Relaxed surfaces of V4Ni12ZnCu3 (P21/m)

Miller indices refer to the conventional cell with roughly a = 4.4 Å, b = 5.0 Å, c = 20.5 Å, beta = 86.7°. A slab's termination, or an adsorbate's site, needn't be the most stable one. Unless it was free, the lattice is the bulk crystal's, which may come from another functional.

A (001) slab (6 Cu, 24 Ni, 8 V and 2 Zn atoms), relaxed in RPBE:
40
Lattice="4.445 0 0 0 5.0642 0 0 0 33.315" pbc="T T F"
Zn 3.533 1.266 7.16
Cu 1.315 0 7.339
Cu 1.315 2.532 7.339
Cu 3.554 3.798 7.372
Ni 2.807 0.002 9.432
Ni 2.807 2.531 9.432
V 0.59 1.266 9.535
Ni 0.606 3.798 9.453
Ni 4.255 0 11.507
Ni 2.052 1.266 11.483
Ni 4.255 2.532 11.507
V 2.016 3.798 11.467
V 3.489 1.266 13.588
Ni 1.268 2.534 13.556
Ni 3.484 3.798 13.571
Ni 1.268 5.062 13.556
Ni 2.699 0 15.63
Ni 0.481 1.266 15.622
Ni 2.699 2.532 15.63
V 0.474 3.798 15.613
Ni 4.145 0 17.685
V 1.924 1.266 17.702
Ni 4.145 2.532 17.685
Ni 1.917 3.798 17.693
Ni 3.359 1.266 19.744
V 3.355 3.798 19.727
Ni 1.131 0.002 19.759
Ni 1.131 2.53 19.759
Ni 2.589 0 21.808
V 0.383 1.266 21.848
Ni 2.589 2.532 21.808
Ni 0.347 3.798 21.832
V 1.809 3.798 23.78
Ni 1.793 1.266 23.862
Ni 4.037 2.534 23.883
Ni 4.037 5.063 23.883
Cu 3.29 1.266 25.943
Cu 1.084 0 25.976
Cu 1.084 2.532 25.976
Zn 3.31 3.798 26.155

A (001) slab with H added as an adsorbate (12 Cu, 1 H, 48 Ni, 16 V and 4 Zn atoms), relaxed in RPBE with the first 40 atoms held:
81
Lattice="4.445 5.0642 0 -4.445 5.0642 0 0 0 33.315" pbc="T T F"
Zn -0.911 1.266 5.91
Zn -0.911 6.33 5.91
Cu 1.315 2.532 6.089
Cu -0.891 3.798 6.122
Cu -3.13 5.064 6.089
Cu 1.315 5.064 6.089
Cu 1.315 7.596 6.089
Cu -0.891 8.862 6.122
Ni -1.638 2.531 8.182
Ni 0.606 3.798 8.203
Ni -1.638 5.066 8.182
Ni 2.807 5.066 8.182
Ni -1.638 7.595 8.182
Ni 0.606 8.862 8.203
V 0.59 1.266 8.285
V 0.59 6.33 8.285
V -2.429 3.798 10.217
V 2.016 3.798 10.217
Ni -2.393 6.33 10.233
Ni 2.052 6.33 10.233
Ni -0.19 2.532 10.257
Ni -0.19 5.064 10.257
Ni 4.255 5.064 10.257
Ni -0.19 7.596 10.257
V -0.956 1.266 12.338
Ni 1.268 2.534 12.306
Ni -0.961 3.798 12.321
Ni -3.177 5.062 12.306
Ni 1.268 5.062 12.306
V -0.956 6.33 12.338
Ni 1.268 7.598 12.306
Ni -0.961 8.862 12.321
Ni 0.481 1.266 14.372
Ni -1.746 2.532 14.38
V 0.474 3.798 14.363
Ni -1.746 5.064 14.38
Ni 2.699 5.064 14.38
Ni 0.481 6.33 14.372
Ni -1.746 7.597 14.38
V 0.474 8.862 14.363
Ni -0.303 2.533 16.435
Ni -2.531 3.799 16.442
Ni 1.914 3.799 16.442
Ni -0.303 5.066 16.435
Ni 4.142 5.065 16.435
Ni -0.303 7.596 16.435
V -2.524 6.331 16.455
V 1.921 6.331 16.454
Ni -1.089 1.267 18.493
Ni 1.13 2.532 18.509
V -1.092 3.799 18.479
Ni -3.315 5.067 18.509
Ni 1.127 5.066 18.509
Ni -1.091 6.331 18.498
Ni 1.126 7.597 18.509
V -1.092 8.864 18.479
V 0.369 1.268 20.599
Ni -1.865 2.534 20.552
Ni 0.341 3.8 20.583
Ni -1.866 5.063 20.561
Ni 2.58 5.066 20.552
V 0.381 6.332 20.601
Ni -1.866 7.6 20.561
Ni 0.341 8.863 20.583
Ni -0.413 2.539 22.617
V -2.645 3.804 22.557
V 1.8 3.795 22.557
Ni -0.412 5.068 22.624
Ni 4.032 5.061 22.617
Ni -2.665 6.332 22.601
Ni 1.809 6.332 22.631
Ni -0.412 7.596 22.623
Cu 1.077 5.064 24.719
Cu -1.15 6.333 24.666
Cu 3.298 6.333 24.749
Cu 1.077 7.603 24.719
Cu 1.059 2.521 24.77
Cu -3.386 5.082 24.77
Zn -1.154 3.821 24.888
Zn 3.291 3.782 24.888
H 0.276 1.269 25.771

A (001) slab with H added as an adsorbate (12 Cu, 1 H, 48 Ni, 16 V and 4 Zn atoms), relaxed in RPBE with the first 40 atoms held:
81
Lattice="4.445 5.0642 0 -4.445 5.0642 0 0 0 33.315" pbc="T T F"
Zn -0.911 1.266 5.91
Zn -0.911 6.33 5.91
Cu 1.315 2.532 6.089
Cu -0.891 3.798 6.122
Cu -3.13 5.064 6.089
Cu 1.315 5.064 6.089
Cu 1.315 7.596 6.089
Cu -0.891 8.862 6.122
Ni -1.638 2.531 8.182
Ni 0.606 3.798 8.203
Ni -1.638 5.066 8.182
Ni 2.807 5.066 8.182
Ni -1.638 7.595 8.182
Ni 0.606 8.862 8.203
V 0.59 1.266 8.285
V 0.59 6.33 8.285
V -2.429 3.798 10.217
V 2.016 3.798 10.217
Ni -2.393 6.33 10.233
Ni 2.052 6.33 10.233
Ni -0.19 2.532 10.257
Ni -0.19 5.064 10.257
Ni 4.255 5.064 10.257
Ni -0.19 7.596 10.257
V -0.956 1.266 12.338
Ni 1.268 2.534 12.306
Ni -0.961 3.798 12.321
Ni -3.177 5.062 12.306
Ni 1.268 5.062 12.306
V -0.956 6.33 12.338
Ni 1.268 7.598 12.306
Ni -0.961 8.862 12.321
Ni 0.481 1.266 14.372
Ni -1.746 2.532 14.38
V 0.474 3.798 14.363
Ni -1.746 5.064 14.38
Ni 2.699 5.064 14.38
Ni 0.481 6.33 14.372
Ni -1.746 7.597 14.38
V 0.474 8.862 14.363
Ni -0.302 2.532 16.434
Ni -2.529 3.798 16.444
Ni 1.916 3.798 16.444
Ni -0.302 5.065 16.436
Ni 4.143 5.065 16.434
Ni -0.302 7.596 16.436
V -2.523 6.33 16.453
V 1.923 6.33 16.453
Ni -1.09 1.266 18.492
Ni 1.126 2.531 18.511
V -1.092 3.797 18.475
Ni -3.319 5.065 18.511
Ni 1.127 5.065 18.512
Ni -1.089 6.33 18.494
Ni 1.127 7.595 18.512
V -1.092 8.863 18.475
V 0.379 1.266 20.597
Ni -1.855 2.529 20.558
Ni 0.342 3.804 20.591
Ni -1.862 5.061 20.554
Ni 2.59 5.067 20.558
V 0.377 6.33 20.599
Ni -1.862 7.6 20.554
Ni 0.342 8.857 20.591
V -2.642 3.797 22.535
V 1.803 3.799 22.535
Ni -0.392 2.531 22.642
Ni -0.425 5.068 22.644
Ni 4.053 5.065 22.642
Ni -2.659 6.33 22.582
Ni 1.789 6.33 22.601
Ni -0.425 7.593 22.644
Cu 1.077 5.062 24.719
Cu -1.172 6.33 24.744
Cu 3.271 6.33 24.682
Cu 1.077 7.599 24.719
Cu 1.094 2.516 24.775
Cu -3.351 5.08 24.775
Zn -1.125 3.775 24.878
Zn 3.32 3.821 24.878
H -2.626 6.33 25.781

A (001) slab with S added as an adsorbate (12 Cu, 48 Ni, 1 S, 16 V and 4 Zn atoms), relaxed in RPBE with the first 40 atoms held:
81
Lattice="4.445 5.0642 0 -4.445 5.0642 0 0 0 33.315" pbc="T T F"
Zn -0.911 1.266 5.91
Zn -0.911 6.33 5.91
Cu 1.315 2.532 6.089
Cu -0.891 3.798 6.122
Cu -3.13 5.064 6.089
Cu 1.315 5.064 6.089
Cu 1.315 7.596 6.089
Cu -0.891 8.862 6.122
Ni -1.638 2.531 8.182
Ni 0.606 3.798 8.203
Ni -1.638 5.066 8.182
Ni 2.807 5.066 8.182
Ni -1.638 7.595 8.182
Ni 0.606 8.862 8.203
V 0.59 1.266 8.285
V 0.59 6.33 8.285
V -2.429 3.798 10.217
V 2.016 3.798 10.217
Ni -2.393 6.33 10.233
Ni 2.052 6.33 10.233
Ni -0.19 2.532 10.257
Ni -0.19 5.064 10.257
Ni 4.255 5.064 10.257
Ni -0.19 7.596 10.257
V -0.956 1.266 12.338
Ni 1.268 2.534 12.306
Ni -0.961 3.798 12.321
Ni -3.177 5.062 12.306
Ni 1.268 5.062 12.306
V -0.956 6.33 12.338
Ni 1.268 7.598 12.306
Ni -0.961 8.862 12.321
Ni 0.481 1.266 14.372
Ni -1.746 2.532 14.38
V 0.474 3.798 14.363
Ni -1.746 5.064 14.38
Ni 2.699 5.064 14.38
Ni 0.481 6.33 14.372
Ni -1.746 7.597 14.38
V 0.474 8.862 14.363
Ni -0.302 2.532 16.435
Ni -2.53 3.799 16.443
Ni 1.915 3.798 16.443
Ni -0.302 5.065 16.436
Ni 4.143 5.065 16.435
Ni -0.302 7.596 16.436
V -2.524 6.33 16.454
V 1.924 6.33 16.454
Ni -1.09 1.266 18.495
Ni 1.127 2.529 18.512
V -1.093 3.799 18.478
Ni -3.318 5.067 18.512
Ni 1.13 5.066 18.508
Ni -1.089 6.33 18.494
Ni 1.13 7.595 18.508
V -1.093 8.862 18.478
V 0.377 1.266 20.619
Ni -1.855 2.531 20.56
Ni 0.344 3.806 20.58
Ni -1.866 5.065 20.558
Ni 2.59 5.065 20.56
V 0.379 6.33 20.595
Ni -1.866 7.595 20.558
Ni 0.344 8.855 20.58
V -2.664 3.807 22.533
V 1.781 3.789 22.533
Ni -0.396 2.54 22.645
Ni -0.432 5.067 22.629
Ni 4.049 5.056 22.645
Ni -2.664 6.33 22.628
Ni 1.776 6.33 22.587
Ni -0.432 7.594 22.629
Cu 1.084 5.063 24.695
Cu -1.105 6.33 24.738
Cu 3.255 6.33 24.68
Cu 1.084 7.597 24.695
Cu 1.043 2.535 24.816
Cu -3.402 5.062 24.816
Zn -1.15 3.795 24.86
Zn 3.295 3.802 24.86
S -2.506 6.33 26.496

A (001) slab with S added as an adsorbate (12 Cu, 48 Ni, 1 S, 16 V and 4 Zn atoms), relaxed in RPBE with the first 40 atoms held:
81
Lattice="4.445 5.0642 0 -4.445 5.0642 0 0 0 33.315" pbc="T T F"
Zn -0.911 1.266 5.91
Zn -0.911 6.33 5.91
Cu 1.315 2.532 6.089
Cu -0.891 3.798 6.122
Cu -3.13 5.064 6.089
Cu 1.315 5.064 6.089
Cu 1.315 7.596 6.089
Cu -0.891 8.862 6.122
Ni -1.638 2.531 8.182
Ni 0.606 3.798 8.203
Ni -1.638 5.066 8.182
Ni 2.807 5.066 8.182
Ni -1.638 7.595 8.182
Ni 0.606 8.862 8.203
V 0.59 1.266 8.285
V 0.59 6.33 8.285
V -2.429 3.798 10.217
V 2.016 3.798 10.217
Ni -2.393 6.33 10.233
Ni 2.052 6.33 10.233
Ni -0.19 2.532 10.257
Ni -0.19 5.064 10.257
Ni 4.255 5.064 10.257
Ni -0.19 7.596 10.257
V -0.956 1.266 12.338
Ni 1.268 2.534 12.306
Ni -0.961 3.798 12.321
Ni -3.177 5.062 12.306
Ni 1.268 5.062 12.306
V -0.956 6.33 12.338
Ni 1.268 7.598 12.306
Ni -0.961 8.862 12.321
Ni 0.481 1.266 14.372
Ni -1.746 2.532 14.38
V 0.474 3.798 14.363
Ni -1.746 5.064 14.38
Ni 2.699 5.064 14.38
Ni 0.481 6.33 14.372
Ni -1.746 7.597 14.38
V 0.474 8.862 14.363
Ni -0.3 2.534 16.435
Ni -2.529 3.8 16.443
Ni 1.916 3.801 16.444
Ni -0.302 5.068 16.436
Ni 4.144 5.066 16.435
Ni -0.302 7.598 16.436
V -2.521 6.333 16.455
V 1.923 6.333 16.453
Ni -1.086 1.267 18.491
Ni 1.132 2.535 18.511
V -1.09 3.802 18.472
Ni -3.312 5.07 18.509
Ni 1.129 5.072 18.512
Ni -1.087 6.333 18.498
Ni 1.127 7.599 18.509
V -1.09 8.865 18.48
Ni -1.864 2.536 20.543
V 0.376 1.276 20.601
Ni 0.35 3.802 20.58
Ni -1.859 5.07 20.567
Ni 2.587 5.068 20.558
V 0.377 6.329 20.613
Ni -1.85 7.598 20.564
Ni 0.344 8.875 20.584
V -2.638 3.78 22.513
V 1.79 3.803 22.539
Ni -0.43 2.54 22.617
Ni 4.013 5.065 22.647
Ni -2.673 6.34 22.596
Ni 1.794 6.347 22.606
Ni -0.418 5.058 22.653
Ni -0.387 7.609 22.657
Cu 1.078 2.536 24.701
Cu -3.373 5.064 24.679
Cu 1.075 5.061 24.722
Cu -1.196 6.306 24.672
Cu 3.326 6.272 24.722
Cu 1 7.573 24.768
Zn 3.277 3.768 24.877
Zn -1.128 3.828 24.995
S 2.427 7.29 26.507

A (001) slab with S added as an adsorbate (12 Cu, 48 Ni, 1 S, 16 V and 4 Zn atoms), relaxed in RPBE with the first 40 atoms held:
81
Lattice="4.445 5.0642 0 -4.445 5.0642 0 0 0 33.315" pbc="T T F"
Zn -0.911 1.266 5.91
Zn -0.911 6.33 5.91
Cu 1.315 2.532 6.089
Cu -0.891 3.798 6.122
Cu -3.13 5.064 6.089
Cu 1.315 5.064 6.089
Cu 1.315 7.596 6.089
Cu -0.891 8.862 6.122
Ni -1.638 2.531 8.182
Ni 0.606 3.798 8.203
Ni -1.638 5.066 8.182
Ni 2.807 5.066 8.182
Ni -1.638 7.595 8.182
Ni 0.606 8.862 8.203
V 0.59 1.266 8.285
V 0.59 6.33 8.285
V -2.429 3.798 10.217
V 2.016 3.798 10.217
Ni -2.393 6.33 10.233
Ni 2.052 6.33 10.233
Ni -0.19 2.532 10.257
Ni -0.19 5.064 10.257
Ni 4.255 5.064 10.257
Ni -0.19 7.596 10.257
V -0.956 1.266 12.338
Ni 1.268 2.534 12.306
Ni -0.961 3.798 12.321
Ni -3.177 5.062 12.306
Ni 1.268 5.062 12.306
V -0.956 6.33 12.338
Ni 1.268 7.598 12.306
Ni -0.961 8.862 12.321
Ni 0.481 1.266 14.372
Ni -1.746 2.532 14.38
V 0.474 3.798 14.363
Ni -1.746 5.064 14.38
Ni 2.699 5.064 14.38
Ni 0.481 6.33 14.372
Ni -1.746 7.597 14.38
V 0.474 8.862 14.363
Ni -0.301 2.532 16.435
Ni -2.53 3.799 16.442
Ni 1.915 3.798 16.442
Ni -0.301 5.065 16.436
Ni 4.144 5.064 16.435
Ni -0.301 7.595 16.436
V -2.522 6.33 16.456
V 1.923 6.33 16.455
Ni -1.087 1.266 18.491
Ni 1.13 2.532 18.513
V -1.093 3.797 18.478
Ni -3.315 5.065 18.513
Ni 1.128 5.064 18.512
Ni -1.089 6.33 18.497
Ni 1.128 7.597 18.512
V -1.093 8.863 18.478
V 0.375 1.266 20.605
Ni -1.857 2.53 20.55
Ni 0.344 3.798 20.593
Ni -1.861 5.063 20.564
Ni 2.588 5.066 20.55
V 0.382 6.33 20.601
Ni -1.861 7.598 20.564
Ni 0.344 8.863 20.593
Ni -0.395 2.53 22.628
V -2.637 3.802 22.559
V 1.808 3.794 22.559
Ni -0.411 5.064 22.627
Ni 4.05 5.066 22.628
Ni -2.66 6.33 22.608
Ni 1.825 6.33 22.621
Ni -0.411 7.596 22.627
Cu 1.062 5.065 24.704
Cu -1.144 6.33 24.67
Cu 1.062 7.596 24.704
Cu 1.104 2.551 24.817
Cu -3.341 5.046 24.817
Cu 3.229 6.33 24.765
Zn -1.136 3.791 24.875
Zn 3.309 3.805 24.875
S 0.218 1.266 26.499
